Ag2CdGeTe3S (Cm)

Ag2CdGeTe3S was modelled from Ag2CdGeTe4 (I-4; itself a constructed crystal) by replacing 25% of the Te by S in an ordered pattern, then rearranging the Ag and Cd atoms into a pattern of space group Cm.

How was it computed?
VASP relaxed the cell in HSE06, with PBE PAW potentials (S, Ge_d, Ag, Cd, Te_GW), a 500 eV cutoff, Gaussian smearing of 0.02 eV, 25% exact exchange screened at 0.2 1/Å, and energies, forces and stresses corrected to twice the k-points along each axis by r2SCAN's change. A copy was also relaxed with r2SCAN (VASP).

Computing times, on virtual CPUs of a shared Intel Xeon server
Method | k-points | One run
HSE06 (VASP) | 2×2×2 | 7.2 min on 16 CPUs
r2SCAN (VASP) | 4×4×3 | 4.6 min on 8 CPUs
HLE17 (VASP) | 4×4×3 | 13 min on 4 CPUs
TPSSh (VASP) | 2×2×2 | 4.2 min on 16 CPUs
G0W0@HSE06 (VASP) | 1×1×1 | 9.5 min on 12 CPUs
One run is the wall time to compute the 16-atom cell from scratch, at fixed geometry with those k-points, plus any analysis of its bands, orbitals and charges, which differs between methods. Semilocal runs correct the energies, forces and stresses of HSE06 (VASP) for a coarse k-mesh, and a single run's time leaves them out.

Spin-orbit coupling is left out of the properties listed below, though the crystal holds Te. The formation energy's elemental references include the S8 molecule. The HSE06 k-mesh is coarse, which can put its gap about 0.05 eV off.

Where are the atoms?
The crystal is monoclinic (Cm). Its primitive cell in extended XYZ format, in Å:
16
Lattice="-3.2175 3.1387 -6.0334 3.0881 -3.21 -6.0634 -6.2833 -6.2402 -0.1024" pbc="T T T"
Ge -3.264 -6.347 -3.08
Ge -0.21 -3.286 -9.018
Ag -9.308 -3.187 -6.348
Ag -3.255 -6.31 -9.003
Ag 0.132 -2.974 -3.03
Ag -6.466 -6.048 -6.361
Cd -3.074 -3.214 -6.127
Cd -0.144 -6.164 -6.141
S -7.766 -4.49 -7.842
S -1.555 -4.628 -7.717
Te -4.75 -4.794 -4.534
Te -1.54 -1.644 -10.542
Te -4.906 -1.65 -7.683
Te 1.269 -1.824 -7.489
Te -4.946 -4.698 -10.581
Te -1.672 -1.409 -4.492

What does the calculation predict?
Band gap (eV): HSE06 gives 0.99, r2SCAN gives 0.42
Formation energy (eV/atom): HSE06 gives −0.292, r2SCAN gives −0.252
Volume per atom (Å³): HSE06 gives 29.95, r2SCAN gives 29.71

In HSE06 the gap is direct in this ordered cell; the valence edge is mainly Te p and Ag d. Local-orbital LDA in the program SIESTA disagrees on the band gap, giving 0.03 eV. PBEsol in the program VASP disagrees on the band gap, giving 0.06 eV.

What is known of its stability?
At 0 K, the machine-learned potential PET-OMat-S finds no imaginary vibration at the zone centre. In HSE06 another ordering, of space group P1, lies 6 meV/atom lower.